Relaxed structures from a DFT study of these cases:
- atomic H on the Ni/Si-terminated NiSi(111) surface; axes b < a < c, 1.3 H atoms/nm²
- subsurface interstitial H under the Ni/Si-terminated NiSi(111) surface; axes b < a < c, 1.3 H atoms/nm²
- inward diffusion of H at the Ni/Si-terminated NiSi(111) surface; axes b < a < c, 1.3 H atoms/nm²
- outward diffusion of H at the Ni/Si-terminated NiSi(111) surface; axes b < a < c, 1.3 H atoms/nm²
- the transition state for diffusion of H into the Ni/Si-terminated NiSi(111) surface; axes b < a < c, 1.3 H atoms/nm²

They can include metastable forms, forms that only their symmetry keeps from distorting, and reference structures, such as a clean host or a free molecule. Many lattices were held, and may come from another functional. Learned potentials proposed many of the starting structures, and made any amorphous part.

A slab (1 H, 36 Ni and 40 Si atoms), relaxed in rev-vdW-DF2 with the first 26 atoms held:
77
Lattice="10.154 0 0 -0.47 7.5943 0 0 0 24.3" pbc="T T F"
Si 8.977 0.833 5.5
Si 3.665 4.63 5.5
Ni 1.128 0.699 5.714
Ni 5.97 4.496 5.714
Si 5.958 2.223 5.849
Si 0.646 6.02 5.849
Si 3.379 1.497 5.925
Si 8.221 5.294 5.925
Ni 8.209 3.022 6.06
Ni 2.897 6.819 6.06
Si 0.36 2.887 6.274
Si 5.202 6.684 6.274
Ni 7.278 0.711 7.01
Ni 1.966 4.508 7.01
Ni 4.285 3.147 7.279
Ni 9.127 6.944 7.279
Si 1.049 0.97 8.015
Si 5.891 4.768 8.015
Ni 3.354 0.836 8.229
Ni 8.196 4.633 8.229
Si 5.605 1.635 8.44
Si 8.184 2.361 8.365
Si 0.293 5.432 8.44
Si 2.872 6.158 8.365
Ni 0.281 3.159 8.575
Ni 5.123 6.956 8.575
Si 2.585 3.022 8.784
Si 7.428 6.821 8.771
Ni 4.188 4.646 9.548
Ni 9.508 0.853 9.555
Ni 6.496 3.293 9.804
Ni 1.186 7.089 9.802
Si 3.246 1.137 10.525
Si 8.088 4.936 10.516
Ni 0.251 4.801 10.744
Ni 5.566 1.004 10.756
Si 7.816 1.776 10.947
Si 0.222 2.534 10.882
Si 5.064 6.323 10.881
Si 2.501 5.571 10.963
Ni 2.479 3.304 11.117
Ni 7.317 7.097 11.087
Si 4.794 3.176 11.32
Si 9.637 6.971 11.318
Ni 1.53 1.027 12.03
Ni 6.384 4.81 12.029
Ni 8.693 3.461 12.268
Ni 3.385 7.261 12.271
Si 5.427 1.281 13.089
Si 0.144 5.07 13.076
Ni 7.741 1.142 13.231
Ni 2.461 4.946 13.287
Si 2.403 2.668 13.445
Si 7.251 6.471 13.411
Si 9.986 1.961 13.486
Si 4.696 5.742 13.454
Ni 4.67 3.462 13.611
Ni 9.518 7.27 13.599
Si 6.992 3.318 13.777
Si 1.674 7.118 13.751
Ni 8.573 4.972 14.548
Ni 3.726 1.167 14.608
Ni 5.569 7.404 14.84
Ni 0.728 3.623 14.88
Si 7.518 1.393 15.634
Ni 9.897 1.373 15.711
Si 2.234 5.228 15.68
Ni 4.595 5.163 15.676
Si 9.285 6.734 15.95
Ni 1.337 7.409 15.92
Si 2.031 2.095 16.016
Si 4.48 2.93 15.97
Ni 6.681 3.616 15.964
Si 6.872 5.896 15.998
Si 8.949 3.374 16.24
Si 3.701 7.199 16.287
H 3.859 7.571 17.738

A slab (1 H, 36 Ni and 40 Si atoms), relaxed in rev-vdW-DF2 with the first 26 atoms held:
77
Lattice="10.154 0 0 -0.47 7.5943 0 0 0 24.3" pbc="T T F"
Si 8.977 0.833 5.5
Si 3.665 4.63 5.5
Ni 1.128 0.699 5.714
Ni 5.97 4.496 5.714
Si 5.958 2.223 5.849
Si 0.646 6.02 5.849
Si 3.379 1.497 5.925
Si 8.221 5.294 5.925
Ni 8.209 3.022 6.06
Ni 2.897 6.819 6.06
Si 0.36 2.887 6.274
Si 5.202 6.684 6.274
Ni 7.278 0.711 7.01
Ni 1.966 4.508 7.01
Ni 4.285 3.147 7.279
Ni 9.127 6.944 7.279
Si 1.049 0.97 8.015
Si 5.891 4.768 8.015
Ni 3.354 0.836 8.229
Ni 8.196 4.633 8.229
Si 5.605 1.635 8.44
Si 8.184 2.361 8.365
Si 0.293 5.432 8.44
Si 2.872 6.158 8.365
Ni 0.281 3.159 8.575
Ni 5.123 6.956 8.575
Si 2.586 3.023 8.774
Si 7.427 6.818 8.769
Ni 9.506 0.848 9.558
Ni 4.193 4.649 9.554
Ni 6.492 3.292 9.804
Ni 1.177 7.091 9.815
Si 3.239 1.14 10.522
Si 8.079 4.939 10.519
Ni 5.56 1.007 10.75
Ni 0.246 4.795 10.726
Si 7.815 1.775 10.942
Si 0.228 2.52 10.89
Si 2.503 5.576 10.949
Si 5.06 6.326 10.887
Ni 2.47 3.304 11.092
Ni 7.305 7.099 11.082
Si 4.788 3.178 11.323
Si 9.627 6.972 11.353
Ni 6.375 4.817 12.035
Ni 1.539 1.013 12.055
Ni 8.698 3.459 12.264
Ni 3.389 7.265 12.269
Si 0.157 5.03 13.027
Si 5.452 1.285 13.078
Ni 7.759 1.138 13.225
Ni 2.445 4.943 13.242
Si 2.424 2.677 13.414
Si 7.239 6.48 13.403
Si 9.986 1.946 13.501
Si 4.683 5.764 13.499
Ni 4.688 3.482 13.611
Ni 9.546 7.251 13.669
Si 7.002 3.315 13.773
Si 1.722 7.129 13.805
Ni 8.571 4.963 14.526
Ni 3.754 1.19 14.567
Ni 0.742 3.613 14.859
H 9.749 6.057 14.859
Ni 5.584 7.427 14.881
Si 7.582 1.421 15.62
Si 2.264 5.183 15.647
Ni 4.637 5.194 15.74
Ni 9.947 1.432 15.76
Si 2.082 2.116 16.002
Si 4.492 2.955 15.97
Ni 6.708 3.629 15.959
Si 6.923 5.911 16.014
Ni 1.352 7.416 16.003
Si 8.98 3.428 16.289
Si 3.641 7.184 16.264
Si 9.202 6.899 16.355

A slab (1 H, 36 Ni and 40 Si atoms), relaxed in rev-vdW-DF2 with the first 26 atoms held:
77
Lattice="10.154 0 0 -0.47 7.5943 0 0 0 24.3" pbc="T T F"
Si 8.977 0.833 5.5
Si 3.665 4.63 5.5
Ni 1.128 0.699 5.714
Ni 5.97 4.496 5.714
Si 5.958 2.223 5.849
Si 0.646 6.02 5.849
Si 3.379 1.497 5.925
Si 8.221 5.294 5.925
Ni 8.209 3.022 6.06
Ni 2.897 6.819 6.06
Si 0.36 2.887 6.274
Si 5.202 6.684 6.274
Ni 7.278 0.711 7.01
Ni 1.966 4.508 7.01
Ni 4.285 3.147 7.279
Ni 9.127 6.944 7.279
Si 1.049 0.97 8.015
Si 5.891 4.768 8.015
Ni 3.354 0.836 8.229
Ni 8.196 4.633 8.229
Si 5.605 1.635 8.44
Si 8.184 2.361 8.365
Si 0.293 5.432 8.44
Si 2.872 6.158 8.365
Ni 0.281 3.159 8.575
Ni 5.123 6.956 8.575
Si 2.585 3.023 8.772
Si 7.426 6.818 8.775
Ni 9.503 0.848 9.546
Ni 4.192 4.649 9.553
Ni 6.493 3.292 9.809
Ni 1.182 7.091 9.807
Si 3.243 1.147 10.516
Si 8.08 4.938 10.521
Ni 0.25 4.8 10.747
Ni 5.565 1.007 10.765
Si 7.819 1.768 10.937
Si 0.227 2.521 10.88
Si 2.498 5.569 10.945
Si 5.062 6.325 10.887
Ni 2.468 3.3 11.092
Ni 7.31 7.091 11.098
Si 4.786 3.177 11.323
Si 9.629 6.972 11.318
Ni 1.537 1.018 12.041
Ni 6.373 4.808 12.049
Ni 8.709 3.458 12.248
Ni 3.36 7.271 12.255
Si 5.433 1.265 13.101
Si 0.123 5.082 13.075
Ni 7.747 1.113 13.218
Ni 2.428 4.935 13.235
Si 2.395 2.674 13.427
Si 7.219 6.456 13.44
Si 9.983 1.941 13.469
Si 4.641 5.783 13.462
Ni 4.665 3.468 13.614
Ni 9.497 7.258 13.603
Si 7.039 3.262 13.751
Si 1.673 7.119 13.781
Ni 8.555 4.955 14.546
Ni 3.72 1.188 14.58
Ni 0.691 3.606 14.859
H 5.585 4.258 14.855
Ni 5.543 7.385 14.898
Si 7.515 1.378 15.632
Si 2.185 5.192 15.637
Ni 9.885 1.364 15.703
Ni 4.542 5.164 15.737
Si 1.993 2.09 16.017
Ni 6.65 3.615 15.966
Si 9.298 6.718 15.959
Ni 1.34 7.402 15.966
Si 4.369 2.904 16.121
Si 6.919 5.919 16.069
Si 8.927 3.366 16.254
Si 3.612 7.187 16.288

A slab (1 H, 36 Ni and 40 Si atoms), relaxed in rev-vdW-DF2 with the first 26 atoms held:
77
Lattice="10.154 0 0 -0.47 7.5943 0 0 0 24.3" pbc="T T F"
Si 8.977 0.833 5.5
Si 3.665 4.63 5.5
Ni 1.128 0.699 5.714
Ni 5.97 4.496 5.714
Si 5.958 2.223 5.849
Si 0.646 6.02 5.849
Si 3.379 1.497 5.925
Si 8.221 5.294 5.925
Ni 8.209 3.022 6.06
Ni 2.897 6.819 6.06
Si 0.36 2.887 6.274
Si 5.202 6.684 6.274
Ni 7.278 0.711 7.01
Ni 1.966 4.508 7.01
Ni 4.285 3.147 7.279
Ni 9.127 6.944 7.279
Si 1.049 0.97 8.015
Si 5.891 4.768 8.015
Ni 3.354 0.836 8.229
Ni 8.196 4.633 8.229
Si 5.605 1.635 8.44
Si 8.184 2.361 8.365
Si 0.293 5.432 8.44
Si 2.872 6.158 8.365
Ni 0.281 3.159 8.575
Ni 5.123 6.956 8.575
Si 2.585 3.026 8.776
Si 7.428 6.819 8.777
Ni 9.504 0.851 9.551
Ni 4.194 4.646 9.554
Ni 6.494 3.292 9.81
Ni 1.185 7.095 9.812
Si 3.25 1.146 10.495
Si 8.086 4.934 10.523
Ni 5.563 0.997 10.764
Ni 0.254 4.8 10.751
Si 0.223 2.526 10.884
Si 2.505 5.567 10.934
Si 5.08 6.315 10.884
Si 7.817 1.774 10.952
Ni 2.474 3.297 11.107
Ni 7.318 7.098 11.099
Si 4.794 3.171 11.329
Si 9.636 6.978 11.322
Ni 1.544 1.034 12.054
Ni 6.387 4.815 12.053
Ni 8.703 3.458 12.273
Ni 3.388 7.239 12.273
H 3.022 0.883 13.012
Si 5.498 1.292 13.091
Si 0.125 5.057 13.074
Ni 7.784 1.143 13.249
Ni 2.457 4.968 13.226
Si 7.268 6.473 13.428
Si 10.003 1.974 13.515
Si 2.384 2.759 13.47
Si 4.699 5.754 13.505
Ni 4.685 3.474 13.614
Ni 9.528 7.28 13.606
Si 7.014 3.327 13.798
Si 1.641 7.003 13.849
Ni 3.759 1.202 14.566
Ni 8.594 4.981 14.575
Ni 0.738 3.638 14.916
Ni 5.589 7.42 14.88
Si 7.572 1.397 15.657
Ni 9.945 1.387 15.746
Si 2.286 5.177 15.69
Ni 4.645 5.19 15.744
Si 2.083 2.11 16.047
Si 4.486 2.957 15.992
Ni 6.703 3.617 15.988
Si 6.925 5.905 16.032
Si 9.329 6.749 15.979
Ni 1.404 7.421 16.001
Si 8.97 3.385 16.284
Si 3.677 7.197 16.273

A slab (1 H, 36 Ni and 40 Si atoms), relaxed in rev-vdW-DF2 with the first 26 atoms held:
77
Lattice="10.154 0 0 -0.47 7.5943 0 0 0 24.3" pbc="T T F"
Si 8.977 0.833 5.5
Si 3.665 4.63 5.5
Ni 1.128 0.699 5.714
Ni 5.97 4.496 5.714
Si 5.958 2.223 5.849
Si 0.646 6.02 5.849
Si 3.379 1.497 5.925
Si 8.221 5.294 5.925
Ni 8.209 3.022 6.06
Ni 2.897 6.819 6.06
Si 0.36 2.887 6.274
Si 5.202 6.684 6.274
Ni 7.278 0.711 7.01
Ni 1.966 4.508 7.01
Ni 4.285 3.147 7.279
Ni 9.127 6.944 7.279
Si 1.049 0.97 8.015
Si 5.891 4.768 8.015
Ni 3.354 0.836 8.229
Ni 8.196 4.633 8.229
Si 5.605 1.635 8.44
Si 8.184 2.361 8.365
Si 0.293 5.432 8.44
Si 2.872 6.158 8.365
Ni 0.281 3.159 8.575
Ni 5.123 6.956 8.575
Si 2.584 3.019 8.778
Si 7.428 6.817 8.768
Ni 4.185 4.638 9.546
Ni 9.516 0.847 9.557
Ni 6.489 3.291 9.818
Ni 1.186 7.091 9.809
Si 3.237 1.14 10.526
Si 8.088 4.935 10.526
Ni 5.556 1.002 10.767
Ni 0.252 4.803 10.762
Si 7.899 1.839 10.885
Si 0.254 2.533 10.897
Si 5.038 6.299 10.876
Si 2.5 5.574 10.957
Ni 2.484 3.302 11.11
Ni 7.327 7.109 11.092
Si 4.795 3.187 11.343
Si 9.648 6.974 11.335
H 6.805 0.572 11.929
Ni 1.541 1.022 12.061
Ni 6.382 4.837 12.05
Ni 8.691 3.457 12.29
Ni 3.379 7.268 12.281
Si 0.131 5.079 13.094
Si 5.373 1.321 13.163
Ni 2.437 4.944 13.249
Ni 7.737 1.138 13.267
Si 2.392 2.682 13.448
Si 9.985 1.952 13.504
Si 4.676 5.772 13.493
Si 7.256 6.448 13.473
Ni 4.654 3.493 13.629
Ni 9.505 7.267 13.62
Si 6.98 3.333 13.798
Si 1.677 7.116 13.801
Ni 3.695 1.184 14.628
Ni 8.583 4.964 14.585
Ni 0.711 3.615 14.891
Ni 5.563 7.412 14.896
Si 7.529 1.389 15.674
Ni 9.905 1.371 15.737
Si 2.224 5.188 15.654
Ni 4.603 5.18 15.729
Si 4.45 2.956 15.998
Ni 6.671 3.61 15.99
Si 9.305 6.731 15.986
Ni 1.36 7.41 15.992
Si 2.024 2.109 16.056
Si 6.897 5.892 16.054
Si 8.941 3.365 16.273
Si 3.633 7.161 16.289

A slab (1 H, 36 Ni and 40 Si atoms), relaxed in rev-vdW-DF2 with the first 26 atoms held:
77
Lattice="10.154 0 0 -0.47 7.5943 0 0 0 24.3" pbc="T T F"
Si 8.977 0.833 5.5
Si 3.665 4.63 5.5
Ni 1.128 0.699 5.714
Ni 5.97 4.496 5.714
Si 5.958 2.223 5.849
Si 0.646 6.02 5.849
Si 3.379 1.497 5.925
Si 8.221 5.294 5.925
Ni 8.209 3.022 6.06
Ni 2.897 6.819 6.06
Si 0.36 2.887 6.274
Si 5.202 6.684 6.274
Ni 7.278 0.711 7.01
Ni 1.966 4.508 7.01
Ni 4.285 3.147 7.279
Ni 9.127 6.944 7.279
Si 1.049 0.97 8.015
Si 5.891 4.768 8.015
Ni 3.354 0.836 8.229
Ni 8.196 4.633 8.229
Si 5.605 1.635 8.44
Si 8.184 2.361 8.365
Si 0.293 5.432 8.44
Si 2.872 6.158 8.365
Ni 0.281 3.159 8.575
Ni 5.123 6.956 8.575
Si 2.585 3.021 8.773
Si 7.427 6.82 8.776
Ni 9.505 0.851 9.551
Ni 4.191 4.648 9.553
Ni 6.49 3.294 9.801
Ni 1.183 7.093 9.808
Si 3.243 1.139 10.524
Si 8.079 4.936 10.522
Ni 0.246 4.801 10.737
Ni 5.567 1.004 10.756
Si 7.819 1.78 10.937
Si 0.22 2.526 10.892
Si 2.5 5.57 10.943
Si 5.06 6.325 10.885
Ni 2.467 3.298 11.09
Ni 7.312 7.096 11.097
Si 4.788 3.175 11.326
Si 9.631 6.981 11.328
Ni 1.534 1.02 12.048
Ni 6.371 4.815 12.036
Ni 8.695 3.465 12.273
Ni 3.375 7.255 12.269
Si 0.126 5.081 13.048
Si 5.435 1.28 13.081
Ni 7.738 1.13 13.211
Ni 2.433 4.936 13.226
Si 2.414 2.676 13.417
Si 7.263 6.456 13.423
Si 9.973 1.958 13.501
Si 4.674 5.751 13.483
Ni 4.684 3.472 13.616
Ni 9.521 7.268 13.628
Si 7.008 3.327 13.784
Si 1.682 7.108 13.784
Ni 3.728 1.173 14.56
Ni 8.595 4.971 14.591
Ni 0.752 3.614 14.859
Ni 5.576 7.405 14.86
Si 7.562 1.396 15.577
Si 2.276 5.191 15.624
Ni 9.935 1.428 15.746
H 9.831 4.584 15.668
Ni 4.627 5.183 15.726
Si 2.067 2.098 16.025
Si 4.453 2.949 15.979
Ni 6.681 3.605 15.967
Si 6.906 5.894 16.018
Si 9.256 6.829 16.017
Ni 1.368 7.403 15.967
Si 3.655 7.185 16.259
Si 8.875 3.271 16.588

A slab (1 H, 36 Ni and 40 Si atoms), relaxed in rev-vdW-DF2 with the first 26 atoms held:
77
Lattice="10.154 0 0 -0.47 7.5943 0 0 0 24.3" pbc="T T F"
Si 8.977 0.833 5.5
Si 3.665 4.63 5.5
Ni 1.128 0.699 5.714
Ni 5.97 4.496 5.714
Si 5.958 2.223 5.849
Si 0.646 6.02 5.849
Si 3.379 1.497 5.925
Si 8.221 5.294 5.925
Ni 8.209 3.022 6.06
Ni 2.897 6.819 6.06
Si 0.36 2.887 6.274
Si 5.202 6.684 6.274
Ni 7.278 0.711 7.01
Ni 1.966 4.508 7.01
Ni 4.285 3.147 7.279
Ni 9.127 6.944 7.279
Si 1.049 0.97 8.015
Si 5.891 4.768 8.015
Ni 3.354 0.836 8.229
Ni 8.196 4.633 8.229
Si 5.605 1.635 8.44
Si 8.184 2.361 8.365
Si 0.293 5.432 8.44
Si 2.872 6.158 8.365
Ni 0.281 3.159 8.575
Ni 5.123 6.956 8.575
Si 2.585 3.02 8.77
Si 7.428 6.82 8.776
Ni 9.504 0.852 9.55
Ni 4.192 4.647 9.553
Ni 6.491 3.293 9.808
Ni 1.181 7.092 9.804
Si 3.242 1.14 10.518
Si 8.081 4.937 10.523
Ni 0.249 4.802 10.75
Ni 5.563 1.006 10.758
Si 7.814 1.777 10.945
Si 0.214 2.528 10.887
Si 2.503 5.573 10.939
Si 5.066 6.323 10.884
Ni 2.462 3.3 11.084
Ni 7.312 7.098 11.096
Si 4.785 3.177 11.327
Si 9.629 6.974 11.32
Ni 1.529 1.018 12.035
Ni 6.377 4.813 12.052
Ni 8.691 3.464 12.27
Ni 3.379 7.26 12.26
Si 5.45 1.265 13.087
Si 0.131 5.079 13.074
Ni 7.751 1.133 13.23
Ni 2.424 4.943 13.213
Si 2.403 2.66 13.406
Si 7.263 6.463 13.428
Si 9.985 1.965 13.49
Si 4.69 5.774 13.468
Ni 4.667 3.463 13.614
Ni 9.517 7.274 13.609
Si 7.004 3.314 13.799
Si 1.688 7.125 13.781
Ni 3.751 1.159 14.563
Ni 8.601 4.969 14.567
Ni 0.762 3.618 14.871
Ni 5.586 7.387 14.892
H 3.86 3.98 15.051
Si 7.592 1.386 15.619
Ni 9.958 1.386 15.719
Ni 4.628 5.154 15.743
Si 2.165 5.259 15.659
Si 2.106 2.117 16.017
Ni 6.757 3.622 16
Si 6.947 5.903 16.041
Si 9.339 6.746 15.974
Ni 1.389 7.439 15.975
Si 4.647 2.754 16.096
Si 9.021 3.387 16.269
Si 3.669 7.18 16.306

A slab (1 H, 36 Ni and 40 Si atoms), relaxed in rev-vdW-DF2 with the first 26 atoms held:
77
Lattice="10.154 0 0 -0.47 7.5943 0 0 0 24.3" pbc="T T F"
Si 8.977 0.833 5.5
Si 3.665 4.63 5.5
Ni 1.128 0.699 5.714
Ni 5.97 4.496 5.714
Si 5.958 2.223 5.849
Si 0.646 6.02 5.849
Si 3.379 1.497 5.925
Si 8.221 5.294 5.925
Ni 8.209 3.022 6.06
Ni 2.897 6.819 6.06
Si 0.36 2.887 6.274
Si 5.202 6.684 6.274
Ni 7.278 0.711 7.01
Ni 1.966 4.508 7.01
Ni 4.285 3.147 7.279
Ni 9.127 6.944 7.279
Si 1.049 0.97 8.015
Si 5.891 4.768 8.015
Ni 3.354 0.836 8.229
Ni 8.196 4.633 8.229
Si 5.605 1.635 8.44
Si 8.184 2.361 8.365
Si 0.293 5.432 8.44
Si 2.872 6.158 8.365
Ni 0.281 3.159 8.575
Ni 5.123 6.956 8.575
Si 2.584 3.022 8.772
Si 7.428 6.82 8.776
Ni 4.191 4.647 9.549
Ni 9.507 0.851 9.554
Ni 6.492 3.293 9.807
Ni 1.184 7.089 9.807
Si 3.243 1.143 10.516
Si 8.079 4.938 10.523
Ni 5.564 1.007 10.748
Ni 0.248 4.803 10.75
Si 7.817 1.775 10.943
Si 0.217 2.531 10.885
Si 5.061 6.322 10.887
Si 2.5 5.568 10.957
Ni 2.464 3.304 11.092
Ni 7.311 7.097 11.097
Si 4.783 3.182 11.324
Si 9.632 6.97 11.323
Ni 1.531 1.023 12.029
Ni 6.371 4.815 12.047
Ni 8.694 3.463 12.266
Ni 3.383 7.255 12.252
Si 5.455 1.278 13.063
Si 0.132 5.071 13.084
Ni 7.751 1.135 13.231
Ni 2.444 4.939 13.279
Si 2.401 2.683 13.411
Si 7.245 6.467 13.424
Si 9.987 1.954 13.484
Si 4.664 5.749 13.488
Ni 4.678 3.467 13.624
Ni 9.515 7.265 13.612
Si 7.003 3.313 13.778
Si 1.68 7.131 13.758
Ni 3.728 1.16 14.484
Ni 8.573 4.973 14.568
Ni 0.73 3.594 14.878
Ni 5.545 7.4 14.88
Si 7.554 1.385 15.623
Ni 9.923 1.374 15.719
Ni 4.567 5.169 15.747
Si 2.094 5.251 15.651
Si 4.571 2.807 15.946
Si 2.091 2.084 16.011
Ni 6.698 3.616 15.964
Si 6.878 5.898 16.02
Si 9.296 6.744 15.974
Ni 1.367 7.416 15.955
Si 8.966 3.374 16.261
Si 3.649 7.29 16.283
H 3.379 4.622 16.633

A slab (1 H, 36 Ni and 40 Si atoms), relaxed in rev-vdW-DF2 with the first 26 atoms held:
77
Lattice="10.154 0 0 -0.47 7.5943 0 0 0 24.3" pbc="T T F"
Si 8.977 0.833 5.5
Si 3.665 4.63 5.5
Ni 1.128 0.699 5.714
Ni 5.97 4.496 5.714
Si 5.958 2.223 5.849
Si 0.646 6.02 5.849
Si 3.379 1.497 5.925
Si 8.221 5.294 5.925
Ni 8.209 3.022 6.06
Ni 2.897 6.819 6.06
Si 0.36 2.887 6.274
Si 5.202 6.684 6.274
Ni 7.278 0.711 7.01
Ni 1.966 4.508 7.01
Ni 4.285 3.147 7.279
Ni 9.127 6.944 7.279
Si 1.049 0.97 8.015
Si 5.891 4.768 8.015
Ni 3.354 0.836 8.229
Ni 8.196 4.633 8.229
Si 5.605 1.635 8.44
Si 8.184 2.361 8.365
Si 0.293 5.432 8.44
Si 2.872 6.158 8.365
Ni 0.281 3.159 8.575
Ni 5.123 6.956 8.575
Si 2.584 3.022 8.773
Si 7.425 6.817 8.77
Ni 9.501 0.846 9.556
Ni 4.191 4.648 9.552
Ni 6.48 3.303 9.806
Ni 1.208 7.093 9.789
Si 3.242 1.147 10.523
Si 8.082 4.929 10.531
Ni 5.562 1.007 10.766
Ni 0.257 4.78 10.75
Si 7.795 1.796 10.926
Si 0.206 2.513 10.897
Si 2.507 5.565 10.944
Si 5.054 6.327 10.892
Ni 2.459 3.295 11.097
Ni 7.31 7.099 11.095
Si 4.781 3.182 11.33
Si 9.69 6.933 11.278
Ni 1.528 1.017 12.046
Ni 6.368 4.826 12.053
Ni 8.672 3.445 12.283
Ni 3.362 7.262 12.267
H 8.717 0.073 12.506
Si 5.405 1.283 13.096
Si 0.102 5.071 13.082
Ni 2.401 4.935 13.228
Ni 7.704 1.129 13.268
Si 2.398 2.675 13.429
Si 9.997 1.987 13.507
Si 4.61 5.759 13.514
Si 7.116 6.408 13.536
Ni 4.652 3.479 13.615
Ni 9.512 7.276 13.61
Si 6.973 3.323 13.802
Si 1.677 7.117 13.791
Ni 3.714 1.179 14.586
Ni 8.556 4.987 14.57
Ni 0.717 3.627 14.895
Ni 5.542 7.42 14.914
Si 2.231 5.198 15.643
Si 7.525 1.401 15.679
Ni 9.902 1.384 15.725
Ni 4.6 5.182 15.749
Si 2.043 2.106 16.032
Si 4.458 2.945 15.979
Ni 6.673 3.62 15.994
Si 9.289 6.746 15.977
Ni 1.352 7.413 15.977
Si 6.893 5.904 16.107
Si 8.944 3.387 16.264
Si 3.62 7.179 16.301

A slab (1 H, 36 Ni and 40 Si atoms), relaxed in rev-vdW-DF2 with the first 26 atoms held:
77
Lattice="10.154 0 0 -0.47 7.5943 0 0 0 24.3" pbc="T T F"
Si 8.977 0.833 5.5
Si 3.665 4.63 5.5
Ni 1.128 0.699 5.714
Ni 5.97 4.496 5.714
Si 5.958 2.223 5.849
Si 0.646 6.02 5.849
Si 3.379 1.497 5.925
Si 8.221 5.294 5.925
Ni 8.209 3.022 6.06
Ni 2.897 6.819 6.06
Si 0.36 2.887 6.274
Si 5.202 6.684 6.274
Ni 7.278 0.711 7.01
Ni 1.966 4.508 7.01
Ni 4.285 3.147 7.279
Ni 9.127 6.944 7.279
Si 1.049 0.97 8.015
Si 5.891 4.768 8.015
Ni 3.354 0.836 8.229
Ni 8.196 4.633 8.229
Si 5.605 1.635 8.44
Si 8.184 2.361 8.365
Si 0.293 5.432 8.44
Si 2.872 6.158 8.365
Ni 0.281 3.159 8.575
Ni 5.123 6.956 8.575
Si 2.585 3.022 8.776
Si 7.426 6.818 8.77
Ni 4.191 4.649 9.549
Ni 9.504 0.85 9.552
Ni 6.492 3.294 9.804
Ni 1.18 7.091 9.808
Si 3.238 1.14 10.523
Si 8.083 4.936 10.519
Ni 5.561 1.004 10.75
Ni 0.251 4.803 10.758
Si 7.815 1.776 10.939
Si 0.222 2.525 10.884
Si 2.502 5.573 10.945
Si 5.055 6.324 10.887
Ni 2.468 3.301 11.096
Ni 7.304 7.096 11.085
Si 4.786 3.176 11.319
Si 9.626 6.974 11.324
Ni 6.37 4.814 12.034
Ni 1.534 1.017 12.052
Ni 8.689 3.461 12.262
Ni 3.378 7.261 12.268
Si 5.44 1.282 13.074
Si 0.136 5.062 13.087
Ni 7.734 1.145 13.214
Ni 2.437 4.931 13.23
Si 2.419 2.666 13.428
Si 7.245 6.455 13.404
Si 10.002 1.977 13.471
Si 4.672 5.762 13.489
Ni 4.673 3.477 13.609
Ni 9.509 7.262 13.613
Si 6.997 3.327 13.781
Si 1.692 7.111 13.796
Ni 3.757 1.173 14.568
Ni 8.592 4.956 14.564
Ni 0.74 3.593 14.895
Ni 5.6 7.415 14.87
H 9.161 0.199 15.044
Si 2.277 5.185 15.618
Ni 9.939 1.359 15.747
Si 7.473 1.461 15.66
Ni 4.642 5.184 15.718
Si 2.102 2.109 16.04
Si 4.492 2.951 15.974
Ni 6.698 3.642 15.976
Si 6.942 5.914 16.012
Ni 1.443 7.421 15.996
Si 9.49 6.552 16.084
Si 8.977 3.383 16.307
Si 3.707 7.186 16.271
